Relaxed structures from a DFT study of these cases:
- the etch reaction 1/2 Sc2O3(s) + 3 Hacac(g) → Sc(acac)3(g) + 1.5 H2O(g) of bulk Sc2O3 (Ia-3)
- a top Sc atom (originally bonded to 5 O) carrying 3 acac (the surface has 3 H on its O atoms) on bare bixbyite Sc2O3(111)
- a top Sc atom (originally bonded to 5 O) carrying 2 acac (the surface has 2 H on its O atoms) on bare bixbyite Sc2O3(111)
- the reaction Sc* + 3 Hacac(g) → Sc vacancy holding 3 H + Sc(acac)3(g) at a top Sc atom (originally bonded to 5 O) on bare bixbyite Sc2O3(111)
- the reaction Sc(acac)2* + Hacac(g) → Sc(acac)3* + H* (on O) at a top Sc atom (originally bonded to 5 O) on bare bixbyite Sc2O3(111)
- the reaction Sc(acac)3* + 3 H* (on O) → Sc vacancy holding 3 H + Sc(acac)3(g) at a top Sc atom (originally bonded to 5 O) on bare bixbyite Sc2O3(111)

They can include metastable forms and reference structures, such as a clean host or a free molecule. Learned potentials proposed many of the starting structures, and made any amorphous part.

A slab (H3O72Sc47), relaxed in r2SCAN+rVV10 with the first 34 atoms held:
122
Lattice="13.8763 0 0 6.9381 12.0172 0 0 0 27.5" pbc="T T F"
O 6.898 2.085 6
O 8.621 4.931 6
O 5.295 5.001 6
O 10.243 1.831 6.31
O 3.403 2.231 6.31
O 7.169 7.955 6.31
O 14.059 1.939 6.417
O 8.526 10.889 6.417
O 19.044 11.206 6.417
O 15.714 4.765 6.463
O 10.146 8.044 6.463
O 15.769 11.226 6.463
Sc 6.938 4.006 6.726
Sc 1.949 0.896 6.787
Sc 12.126 1.24 6.786
Sc 6.74 9.881 6.786
Sc 5.207 1.409 6.898
Sc 10.053 3.804 6.898
Sc 5.555 6.804 6.898
Sc 8.414 1.132 7.011
Sc 13.979 3.92 7.026
Sc 3.711 4.165 7.011
Sc 8.689 6.721 7.011
Sc 10.282 9.968 7.026
Sc 17.368 10.146 7.026
O 13.538 6.071 7.293
Sc 15.597 6.64 7.262
Sc 11.828 7.207 7.261
O 15.726 8.689 7.293
O 12.365 9.275 7.293
Sc 14.204 10.188 7.261
O 12.027 3.328 7.557
O 18.856 8.752 7.557
O 10.745 11.954 7.557
O 6.6 0.081 7.739
O 10.506 5.675 7.737
O 3.709 6.255 7.739
O 5.371 3.083 7.999
O 8.522 3.112 8
O 6.92 5.819 7.996
O 12.214 0.89 8.794
O 1.587 1.014 8.789
O 7.054 10.119 8.777
O 14.208 3.919 9.045
O 10.174 9.759 9.038
O 17.225 10.336 9.045
O 8.826 0.714 9.214
O 3.15 4.017 9.201
O 8.844 7.272 9.195
O 15.415 6.77 9.28
O 12.03 7.298 9.276
O 14.178 9.961 9.283
Sc 12.371 2.879 9.564
Sc 13.546 5.87 9.597
Sc 15.9 8.815 9.604
Sc 19.061 9.3 9.588
Sc 12.184 9.365 9.596
Sc 10.185 11.862 9.555
Sc 6.953 0.003 9.777
Sc 10.407 6.003 9.778
Sc 17.345 6.014 9.771
Sc 20.765 11.977 9.811
Sc 8.638 2.638 9.948
Sc 7.264 6.135 9.94
Sc 1.761 2.725 9.978
Sc 4.925 3.217 9.954
Sc 8.436 9.12 10
Sc 10.661 0.095 10.119
O 6.636 2.062 10.292
O 8.774 4.719 10.297
O 5.399 5.243 10.299
O 11.966 4.739 10.372
O 17.655 7.984 10.377
O 11.991 11.3 10.359
O 3.577 1.678 10.53
O 6.614 8.064 10.537
O 10.639 2.251 10.561
O 19.262 10.989 10.693
O 13.778 1.86 10.82
O 8.614 11.149 10.793
O 13.877 6.215 11.555
O 12.293 8.91 11.563
O 15.502 8.997 11.594
O 17.105 5.758 11.837
O 10.305 6.358 11.823
O 14.173 11.948 11.84
O 1.952 3.279 12.002
O 8.792 8.708 12.015
O 9.96 0.118 12.055
Sc 6.595 1.839 12.306
O 8.416 2.771 12.303
O 5.078 3.342 12.286
Sc 8.986 4.825 12.313
Sc 5.203 5.382 12.307
O 7.265 5.955 12.314
Sc 3.464 1.891 12.537
Sc 10.4 2.032 12.545
Sc 17.064 7.805 12.524
Sc 6.865 8.015 12.526
Sc 12.403 10.9 12.534
Sc 12.108 5.306 12.551
Sc 15.238 5.232 12.652
Sc 10.768 8.213 12.663
Sc 15.583 10.672 12.702
Sc 14.163 2.203 12.752
Sc 13.867 8.034 12.844
Sc 8.781 10.797 12.785
O 5.031 0.803 13.111
O 10.636 4.01 13.131
O 5.082 7.293 13.091
O 1.79 0.828 13.161
O 13.661 4.112 13.29
O 10.597 10.19 13.271
O 12.24 1.707 13.545
O 6.987 9.923 13.469
O 15.489 7 13.556
O 12.19 7.097 13.568
O 13.881 9.949 13.564
H 6.195 10.449 13.623
O 17.09 9.592 13.65
H 12.204 2.493 14.115
H 17.684 9.72 14.39

A molecule (C15H21O6Sc), relaxed in r2SCAN+rVV10:
43
C15H21O6Sc
Sc -0.001 0.004 0
O 0.878 0.371 1.86
C 0.807 1.335 2.683
C 1.634 1.198 3.928
C 0.02 2.477 2.491
C -0.775 2.683 1.356
C -1.595 3.935 1.237
O -0.86 1.869 0.387
H 1.344 0.284 4.449
H 1.53 2.049 4.598
H 2.682 1.081 3.645
H 0.024 3.237 3.259
H -1.311 4.46 0.323
H -1.477 4.599 2.091
H -2.646 3.66 1.13
O -0.77 -0.014 -1.943
C -0.289 0.305 -3.074
C -1.209 0.144 -4.248
C 1.014 0.781 -3.269
C 1.931 0.967 -2.227
C 3.31 1.477 -2.529
O 1.68 0.733 -1.005
H -2.099 0.755 -4.086
H -1.544 -0.894 -4.298
H -0.743 0.423 -5.19
H 1.327 1.018 -4.276
H 3.467 1.667 -3.588
H 4.042 0.747 -2.177
H 3.482 2.394 -1.963
O 0.751 -1.945 -0.038
C 0.266 -3.073 0.286
C 1.176 -4.254 0.112
C -1.031 -3.259 0.779
C -1.94 -2.211 0.976
C -3.316 -2.504 1.5
O -1.683 -0.991 0.739
H 2.076 -4.098 0.708
H 0.707 -5.193 0.399
H 1.493 -4.307 -0.931
H -1.349 -4.264 1.018
H -3.477 -3.562 1.691
H -3.473 -1.938 2.42
H -4.052 -2.145 0.778

A slab (H3O72Sc47), relaxed in r2SCAN+rVV10 with the first 34 atoms held:
122
Lattice="13.8763 0 0 6.9381 12.0172 0 0 0 27.5" pbc="T T F"
O 6.898 2.085 6
O 8.621 4.931 6
O 5.295 5.001 6
O 10.243 1.831 6.31
O 3.403 2.231 6.31
O 7.169 7.955 6.31
O 14.059 1.939 6.417
O 8.526 10.889 6.417
O 19.044 11.206 6.417
O 15.714 4.765 6.463
O 10.146 8.044 6.463
O 15.769 11.226 6.463
Sc 6.938 4.006 6.726
Sc 1.949 0.896 6.787
Sc 12.126 1.24 6.786
Sc 6.74 9.881 6.786
Sc 5.207 1.409 6.898
Sc 10.053 3.804 6.898
Sc 5.555 6.804 6.898
Sc 8.414 1.132 7.011
Sc 13.979 3.92 7.026
Sc 3.711 4.165 7.011
Sc 8.689 6.721 7.011
Sc 10.282 9.968 7.026
Sc 17.368 10.146 7.026
O 13.538 6.071 7.293
Sc 15.597 6.64 7.262
Sc 11.828 7.207 7.261
O 15.726 8.689 7.293
O 12.365 9.275 7.293
Sc 14.204 10.188 7.261
O 12.027 3.328 7.557
O 18.856 8.752 7.557
O 10.745 11.954 7.557
O 6.599 0.08 7.739
O 10.505 5.674 7.738
O 3.709 6.257 7.738
O 5.371 3.083 7.998
O 8.521 3.112 8
O 6.919 5.819 7.996
O 12.212 0.889 8.795
O 1.591 1.008 8.786
O 7.047 10.123 8.78
O 14.21 3.926 9.041
O 10.172 9.758 9.037
O 17.23 10.337 9.046
O 8.821 0.713 9.211
O 3.153 4.02 9.199
O 8.842 7.271 9.196
O 15.416 6.772 9.28
O 12.028 7.297 9.276
O 14.178 9.959 9.283
Sc 12.375 2.879 9.564
Sc 13.547 5.869 9.595
Sc 15.902 8.816 9.601
Sc 19.063 9.307 9.594
Sc 12.183 9.363 9.596
Sc 10.182 11.86 9.556
Sc 6.949 0 9.778
Sc 10.405 6.002 9.778
Sc 17.345 6.013 9.769
Sc 20.769 11.985 9.812
Sc 8.632 2.636 9.947
Sc 7.262 6.137 9.938
Sc 1.76 2.724 9.978
Sc 4.923 3.215 9.954
Sc 8.433 9.121 10
Sc 10.653 0.1 10.114
O 6.631 2.056 10.291
O 8.769 4.718 10.297
O 5.398 5.242 10.301
O 11.966 4.739 10.37
O 17.658 7.986 10.379
O 11.989 11.295 10.36
O 3.577 1.675 10.528
O 6.613 8.064 10.542
O 10.631 2.253 10.556
O 19.264 11.001 10.714
O 13.805 1.875 10.791
O 8.61 11.147 10.8
O 13.881 6.207 11.556
O 12.293 8.904 11.563
O 15.508 8.997 11.59
O 17.099 5.758 11.835
O 10.301 6.348 11.829
O 14.163 11.942 11.842
O 9.944 0.105 12.044
O 1.959 3.273 12.004
O 8.792 8.707 12.005
Sc 6.588 1.835 12.305
O 8.407 2.768 12.3
O 5.074 3.338 12.286
Sc 8.984 4.814 12.311
Sc 5.198 5.375 12.306
O 7.265 5.946 12.32
Sc 3.454 1.884 12.536
Sc 10.406 2.04 12.543
Sc 12.109 5.292 12.546
Sc 17.063 7.804 12.521
Sc 6.874 7.995 12.536
Sc 12.4 10.896 12.534
Sc 15.237 5.218 12.65
Sc 10.767 8.205 12.662
Sc 15.575 10.667 12.703
Sc 14.143 2.193 12.754
Sc 13.866 8.025 12.842
Sc 8.784 10.786 12.799
H 12.198 0.381 12.902
O 5.026 0.797 13.113
O 10.648 3.98 13.106
O 5.08 7.287 13.091
O 1.785 0.819 13.164
O 12.28 1.297 13.211
O 13.645 4.079 13.261
O 10.597 10.182 13.274
O 15.492 6.992 13.559
O 12.192 7.088 13.565
O 7.061 9.842 13.581
O 13.877 9.94 13.567
O 17.072 9.59 13.694
H 6.3 10.255 13.999
H 17.304 9.489 14.619

A slab (H3O72Sc47), relaxed in r2SCAN+rVV10 with the first 34 atoms held:
122
Lattice="13.8763 0 0 6.9381 12.0172 0 0 0 27.5" pbc="T T F"
O 6.898 2.085 6
O 8.621 4.931 6
O 5.295 5.001 6
O 10.243 1.831 6.31
O 3.403 2.231 6.31
O 7.169 7.955 6.31
O 14.059 1.939 6.417
O 8.526 10.889 6.417
O 19.044 11.206 6.417
O 15.714 4.765 6.463
O 10.146 8.044 6.463
O 15.769 11.226 6.463
Sc 6.938 4.006 6.726
Sc 1.949 0.896 6.787
Sc 12.126 1.24 6.786
Sc 6.74 9.881 6.786
Sc 5.207 1.409 6.898
Sc 10.053 3.804 6.898
Sc 5.555 6.804 6.898
Sc 8.414 1.132 7.011
Sc 13.979 3.92 7.026
Sc 3.711 4.165 7.011
Sc 8.689 6.721 7.011
Sc 10.282 9.968 7.026
Sc 17.368 10.146 7.026
O 13.538 6.071 7.293
Sc 15.597 6.64 7.262
Sc 11.828 7.207 7.261
O 15.726 8.689 7.293
O 12.365 9.275 7.293
Sc 14.204 10.188 7.261
O 12.027 3.328 7.557
O 18.856 8.752 7.557
O 10.745 11.954 7.557
O 6.601 0.082 7.739
O 10.505 5.675 7.736
O 3.708 6.258 7.737
O 5.371 3.083 7.997
O 8.522 3.109 8
O 6.921 5.818 7.993
O 12.211 0.88 8.799
O 1.588 1.01 8.785
O 7.044 10.125 8.781
O 14.209 3.924 9.041
O 10.171 9.757 9.037
O 17.237 10.342 9.052
O 8.828 0.71 9.219
O 3.151 4.019 9.196
O 8.841 7.273 9.196
O 15.415 6.772 9.279
O 12.029 7.298 9.275
O 14.178 9.96 9.282
Sc 12.374 2.882 9.567
Sc 13.546 5.87 9.595
Sc 15.897 8.814 9.608
Sc 19.054 9.305 9.584
Sc 12.183 9.364 9.599
Sc 10.19 11.863 9.551
Sc 6.95 0.001 9.78
Sc 10.407 6.004 9.777
Sc 17.344 6.013 9.769
Sc 20.772 11.995 9.799
Sc 7.262 6.129 9.938
Sc 8.634 2.637 9.95
Sc 1.76 2.728 9.981
Sc 4.923 3.215 9.954
Sc 8.434 9.117 9.999
Sc 10.652 0.106 10.133
O 6.632 2.057 10.288
O 8.774 4.718 10.29
O 5.395 5.242 10.293
O 11.964 4.739 10.367
O 17.656 7.989 10.376
O 11.989 11.298 10.357
O 3.574 1.676 10.527
O 6.607 8.065 10.522
O 10.636 2.252 10.562
O 19.279 10.994 10.749
O 13.799 1.872 10.796
O 8.614 11.147 10.782
O 13.873 6.214 11.554
O 12.282 8.91 11.564
O 15.481 8.98 11.592
O 17.097 5.754 11.829
O 10.3 6.355 11.821
O 14.166 11.942 11.839
O 1.957 3.279 12.002
O 8.781 8.692 12.029
O 9.949 0.118 12.062
Sc 6.59 1.835 12.304
O 8.406 2.776 12.295
O 5.075 3.337 12.278
Sc 8.979 4.825 12.305
Sc 5.199 5.375 12.302
O 7.258 5.95 12.29
Sc 3.455 1.887 12.536
Sc 12.104 5.302 12.549
Sc 17.057 7.799 12.528
Sc 6.842 8.024 12.5
H 6.133 10.493 12.454
Sc 12.39 10.897 12.54
Sc 10.405 2.055 12.554
Sc 15.234 5.225 12.647
Sc 10.758 8.213 12.667
Sc 15.577 10.663 12.7
Sc 14.141 2.206 12.76
Sc 13.859 8.028 12.842
Sc 8.742 10.807 12.756
O 5.027 0.801 13.112
O 10.64 3.997 13.106
O 5.078 7.278 13.086
O 6.756 10.081 13.095
H 12.219 0.419 13.175
O 1.781 0.828 13.151
O 12.27 1.377 13.293
O 13.644 4.092 13.256
O 10.57 10.194 13.261
O 15.484 6.997 13.555
O 12.182 7.094 13.567
O 17.142 9.615 13.592
O 13.877 9.944 13.565
H 17.965 9.893 13.997

A slab (H3O72Sc47), relaxed in r2SCAN+rVV10 with the first 34 atoms held:
122
Lattice="13.8763 0 0 6.9381 12.0172 0 0 0 27.5" pbc="T T F"
O 6.898 2.085 6
O 8.621 4.931 6
O 5.295 5.001 6
O 10.243 1.831 6.31
O 3.403 2.231 6.31
O 7.169 7.955 6.31
O 14.059 1.939 6.417
O 8.526 10.889 6.417
O 19.044 11.206 6.417
O 15.714 4.765 6.463
O 10.146 8.044 6.463
O 15.769 11.226 6.463
Sc 6.938 4.006 6.726
Sc 1.949 0.896 6.787
Sc 12.126 1.24 6.786
Sc 6.74 9.881 6.786
Sc 5.207 1.409 6.898
Sc 10.053 3.804 6.898
Sc 5.555 6.804 6.898
Sc 8.414 1.132 7.011
Sc 13.979 3.92 7.026
Sc 3.711 4.165 7.011
Sc 8.689 6.721 7.011
Sc 10.282 9.968 7.026
Sc 17.368 10.146 7.026
O 13.538 6.071 7.293
Sc 15.597 6.64 7.262
Sc 11.828 7.207 7.261
O 15.726 8.689 7.293
O 12.365 9.275 7.293
Sc 14.204 10.188 7.261
O 12.027 3.328 7.557
O 18.856 8.752 7.557
O 10.745 11.954 7.557
O 6.599 0.082 7.735
O 10.507 5.674 7.737
O 3.709 6.255 7.74
O 5.37 3.083 7.999
O 8.522 3.112 7.999
O 6.92 5.819 7.996
O 12.217 0.889 8.797
O 1.585 1.013 8.791
O 7.05 10.123 8.778
O 14.208 3.918 9.045
O 10.174 9.761 9.037
O 17.226 10.336 9.046
O 8.825 0.714 9.211
O 3.15 4.017 9.203
O 8.845 7.271 9.193
O 15.416 6.767 9.278
O 12.033 7.298 9.277
O 14.176 9.965 9.278
Sc 12.373 2.879 9.565
Sc 13.55 5.868 9.599
Sc 15.895 8.812 9.599
Sc 19.063 9.299 9.591
Sc 12.184 9.366 9.595
Sc 10.18 11.861 9.557
Sc 6.948 0.007 9.77
Sc 10.409 6.004 9.778
Sc 17.346 6.013 9.772
Sc 20.767 11.976 9.821
Sc 8.639 2.638 9.946
Sc 7.267 6.136 9.938
Sc 1.761 2.726 9.982
Sc 4.925 3.217 9.954
Sc 8.434 9.121 9.998
Sc 10.662 0.097 10.111
O 6.636 2.065 10.289
O 8.777 4.719 10.296
O 5.402 5.242 10.298
O 11.97 4.739 10.375
O 17.653 7.988 10.378
O 11.989 11.3 10.359
O 3.576 1.678 10.532
O 6.619 8.062 10.544
O 10.64 2.252 10.558
O 19.261 10.985 10.705
O 13.779 1.863 10.825
O 8.61 11.149 10.802
O 13.889 6.206 11.561
O 12.293 8.911 11.562
O 15.46 8.97 11.575
O 17.109 5.758 11.835
O 10.307 6.356 11.824
O 14.172 11.95 11.827
O 9.968 0.117 12.049
O 1.956 3.281 12.009
O 8.801 8.716 11.997
Sc 6.597 1.84 12.303
O 8.421 2.768 12.3
O 5.079 3.338 12.285
Sc 8.995 4.818 12.312
Sc 5.204 5.378 12.305
O 7.275 5.946 12.319
Sc 3.465 1.888 12.538
Sc 10.404 2.029 12.543
Sc 17.083 7.823 12.517
Sc 6.89 7.987 12.544
Sc 12.408 10.9 12.531
Sc 12.117 5.302 12.554
Sc 15.252 5.24 12.666
Sc 10.771 8.209 12.661
Sc 15.571 10.662 12.67
Sc 14.168 2.205 12.759
Sc 13.872 8.032 12.831
Sc 8.794 10.784 12.803
O 5.036 0.799 13.108
O 10.644 4.006 13.129
O 5.098 7.285 13.073
O 1.792 0.823 13.167
O 13.673 4.116 13.301
O 10.607 10.189 13.273
H 18.012 10.263 13.312
O 12.243 1.707 13.544
O 17.247 9.701 13.475
O 15.513 7.03 13.555
O 12.195 7.094 13.563
O 7.114 9.807 13.637
O 13.896 9.947 13.561
H 12.202 2.487 14.122
H 6.451 10.194 14.213
